Relaxed structures from a DFT study of a free-standing (110) film of 6 cation layers cut from tetragonal (P42/nmc) ZrO2; indexed on a 3.6 × 3.6 × 5.2 Å cell, with 1 × (O replaced by 2 Cl) on each face per 26 Å² cell

They can include metastable forms, forms that only their symmetry keeps from distorting, and reference structures, such as a clean host or a free molecule. Many lattices were held, and may come from another functional. Learned potentials proposed many of the starting structures, and made any amorphous part.

A film (4 Cl, 22 O and 12 Zr atoms), relaxed in r2SCAN+rVV10:
38
Lattice="5.0837 0 0 0 5.2038 0 0 0 30.3" pbc="T T F"
Cl 1.137 1.238 7.02
Cl 4.013 4.23 7.008
O 1.55 3.754 7.939
Zr 2.397 0.009 8.845
Zr 0.133 2.876 8.834
O 3.876 1.318 9.833
O 1.333 1.558 10.009
O 3.749 3.924 9.981
O 1.211 4.167 10.318
Zr 4.949 0.23 11.247
Zr 2.578 2.71 11.299
O 3.836 1.621 12.514
O 3.915 4.223 12.542
O 1.267 0.98 12.579
O 1.488 3.525 12.804
Zr 0.047 2.577 13.882
Zr 2.528 5.151 13.867
O 3.802 3.624 15.049
O 3.817 1.051 15.111
O 1.269 1.528 15.175
O 1.279 4.146 15.217
Zr 5.053 0.005 16.388
Zr 2.565 2.627 16.418
O 3.581 4.279 17.427
O 3.814 1.61 17.736
O 1.254 0.97 17.753
O 1.169 3.574 17.757
Zr 2.53 5.064 18.968
Zr 0.171 2.322 19.057
O 3.875 3.646 19.916
O 3.837 0.993 20.293
O 1.391 3.778 20.321
O 1.3 1.177 20.409
Zr 2.756 2.521 21.431
Zr 5.027 4.855 21.441
O 4.167 3.423 22.333
Cl 3.764 0.907 23.273
Cl 1.554 3.809 23.292

A film (4 Cl, 22 O and 12 Zr atoms), relaxed in r2SCAN+rVV10:
38
Lattice="5.0837 0 0 0 5.2038 0 0 0 30.5" pbc="T T F"
Cl 1.304 1.387 6.982
Cl 3.427 3.858 6.999
O 0.832 4.177 8.325
Zr 4.973 2.61 8.692
Zr 2.383 5.113 9.033
O 3.766 1.237 9.932
O 1.226 1.665 10.001
O 3.836 3.813 10.024
O 1.525 4.36 10.704
Zr 4.975 0.207 11.338
Zr 2.534 2.669 11.427
O 1.326 1.019 12.617
O 3.904 1.627 12.6
O 3.992 4.225 12.67
O 1.578 3.481 13.005
Zr 0.027 2.638 14.011
Zr 2.549 5.202 13.954
O 3.811 1.088 15.247
O 1.269 1.555 15.247
O 1.269 4.241 15.249
O 3.812 3.688 15.253
Zr 5.075 0.004 16.544
Zr 2.506 2.636 16.489
O 0.97 3.496 17.5
O 3.638 4.228 17.838
O 1.227 1.033 17.868
O 3.731 1.629 17.891
Zr 5.081 2.69 19.072
Zr 2.646 0.218 19.157
O 1 4.391 19.789
O 1.304 1.691 20.495
O 3.781 3.829 20.476
O 3.847 1.255 20.566
Zr 0.148 5.135 21.467
Zr 2.642 2.627 21.806
O 1.704 4.2 22.164
Cl 1.229 1.408 23.518
Cl 4.188 3.879 23.499

A film (4 Cl, 22 O and 12 Zr atoms), relaxed in r2SCAN+rVV10:
38
Lattice="5.0837 0 0 0 5.2038 0 0 0 30.3" pbc="T T F"
Cl 3.848 3.655 7.006
Cl 1.621 1.483 7.06
O 4.255 0.905 8.048
Zr 2.717 0.149 8.892
Zr 5.041 2.434 8.872
O 1.322 3.946 9.784
O 3.853 3.823 9.93
O 1.337 1.299 10.12
O 3.839 1.318 10.418
Zr 0.073 5.043 11.206
Zr 2.549 2.771 11.28
O 0.698 3.282 12.212
O 3.257 4.534 12.242
O 0.722 0.702 12.934
O 3.223 1.956 13.031
Zr 2.569 0.166 13.96
Zr 0.014 2.448 13.967
O 1.283 3.983 14.931
O 3.822 3.833 14.964
O 1.28 1.375 15.333
O 3.825 1.226 15.366
Zr 2.556 2.761 16.329
Zr 0.027 5.043 16.336
O 0.681 3.253 17.265
O 3.263 4.507 17.362
O 0.715 0.675 18.055
O 3.239 1.927 18.085
Zr 0.007 2.437 19.016
Zr 2.614 0.165 19.091
O 1.296 3.89 19.878
O 3.879 3.91 20.176
O 1.312 1.385 20.367
O 3.865 1.264 20.512
Zr 2.499 2.775 21.425
Zr 0.175 5.059 21.403
O 1.719 4.31 22.242
Cl 4.166 3.726 23.236
Cl 1.313 1.556 23.294
